Relaxed point defects in VAsO5 (P4/n)

Each is one defect in a periodic cell, named by the atoms that it adds and removes. Nearby atoms may have rearranged, and its site needn't be the most stable one. Unless it was free, the lattice is the bulk crystal's, which may come from another functional.

One O vacancy (As16O79V16), relaxed in r2SCAN:
111
Lattice="6.3403 6.3403 -8.568 6.3403 -6.3403 -8.568 -6.3403 -6.3403 -8.568" pbc="T T T"
As 4.775 -4.697 -23.302
O 6.185 -4.752 -22.294
O 2.912 -8.249 -20.014
O 4.461 -6.14 -20.031
O 5.001 -3.444 -20.013
As 1.561 -1.631 -19.052
As 7.901 -1.629 -19.056
As 1.559 -7.976 -19.038
As 4.729 -4.796 -19.043
V 1.562 -4.803 -18.477
O 1.282 -9.327 -18.064
O 1.833 -6.624 -18.07
O 6.094 -5.075 -18.088
O 3.388 -4.525 -18.056
O 1.288 -2.974 -18.066
O 7.624 -2.976 -18.074
O 11.054 -1.617 -18.059
O 4.719 -7.953 -18.022
O 4.753 -1.596 -18.047
O 4.527 -6.091 -15.779
O 1.536 -4.894 -15.826
O 7.903 -4.774 -15.777
O 2.941 -1.936 -15.771
O 0.232 -1.399 -15.781
O 2.913 -8.142 -15.698
O 5.068 -3.403 -15.737
O 9.265 -1.789 -15.692
O 6.564 -1.267 -15.683
O 4.392 0.213 -15.659
O 0.222 -7.694 -15.65
O 10.953 0.236 -15.64
V 4.663 -7.919 -15.315
V 4.766 -1.611 -15.284
As 4.754 -4.764 -14.774
As 1.561 -1.788 -14.836
As -1.616 -4.78 -14.739
As 7.91 -1.571 -14.697
As 4.717 1.59 -14.739
As 1.546 -8.18 -14.577
V 1.567 -4.923 -14.25
V 1.6 1.3 -14.176
V 7.912 1.595 -14.166
O 1.841 -6.625 -13.791
O -0.269 -5.087 -13.782
O 6.087 -5.023 -13.768
O 3.384 -4.49 -13.84
O 1.266 -3.047 -13.794
O 7.636 -2.942 -13.771
O 1.786 -0.408 -13.801
O 6.055 1.305 -13.757
O 3.304 1.886 -13.778
O 9.767 1.85 -13.75
O -1.577 -7.959 -13.727
O 4.691 -7.91 -13.739
O -1.572 -1.633 -13.704
O 4.734 -1.646 -13.716
O 8.172 -0.229 -13.709
O 2.895 -8.257 -11.483
O -3.429 -8.24 -11.46
O 0.227 -7.722 -11.495
O -1.865 -6.134 -11.461
O 4.443 -6.14 -11.471
O 1.562 -4.795 -11.481
O 2.908 -1.897 -11.454
O 6.553 -1.356 -11.451
O 4.449 0.201 -11.469
O 1.571 1.554 -11.526
O 7.909 1.552 -11.481
O 5.005 2.895 -11.478
O -1.315 -3.442 -11.435
O 4.997 -3.447 -11.442
O 0.216 -1.336 -11.441
V -1.609 -7.956 -11.048
V -1.611 -1.624 -11.022
V 4.732 -1.623 -11.03
As -1.602 -4.794 -10.467
As 4.726 -4.802 -10.477
As 1.564 -1.624 -10.469
As 4.732 1.551 -10.494
V -4.78 -4.806 -9.939
V 1.562 -4.796 -9.915
V 1.566 1.548 -9.948
O -4.495 -6.621 -9.513
O 1.829 -6.628 -9.505
O -0.261 -5.076 -9.481
O 6.083 -5.092 -9.517
O -2.96 -4.524 -9.502
O 3.385 -4.545 -9.485
O 1.292 -2.974 -9.494
O 4.737 -1.606 -9.462
O 1.855 -0.263 -9.511
O 6.072 1.273 -9.509
O 3.382 1.84 -9.522
O -4.792 -4.953 -7.176
O 1.583 -4.782 -7.166
O -1.358 -3.432 -7.162
O 5.011 -3.417 -7.213
O 2.931 -1.897 -7.186
O 0.205 -1.368 -7.195
O 4.427 0.231 -7.165
O 4.981 2.919 -7.149
V 4.798 -1.567 -6.736
V 4.74 4.727 -6.705
As 1.568 -1.611 -6.252
V 1.565 1.547 -5.639
O 1.83 -0.262 -5.251
O 1.311 -2.947 -5.22
O 3.379 1.849 -5.194
O 0.213 -1.349 -2.893
O 1.565 1.543 -2.94
V -1.613 -1.619 -2.492
